Relaxed crystal structures

CuPt2O4 (P42/mmc), relaxed in r2SCAN:
{"group": "P4_2/mmc", "cell": {"a": 5.404, "c": 5.654}, "sites": [["Cu", "2e", 0, 0, 0.25], ["Pt", "4k", 0.2447, 0.5, 0.5], ["O", "8n", 0.2452, 0.2452, 0.25]]}

Ni2BO4 (Fd-3m), relaxed in r2SCAN:
{"group": "Fd-3m", "origin": 2, "cell": {"a": 7.644}, "sites": [["B", "8a", 0.125, 0.125, 0.125], ["Ni", "16d", 0.5, 0.5, 0.5], ["O", "32e", 0.2392, 0.2392, 0.2392]]}
